Relaxed crystal structures

PbBrCl (Pnma), relaxed in r2SCAN+rVV10:
{"group": "Pnma", "cell": {"a": 7.85, "b": 4.613, "c": 9.656}, "sites": [["Pb", "4c", 0.2258, 0.25, 0.0805], ["Cl", "4c", 0.005, 0.25, 0.8516], ["Br", "4c", 0.1416, 0.25, 0.4068]]}
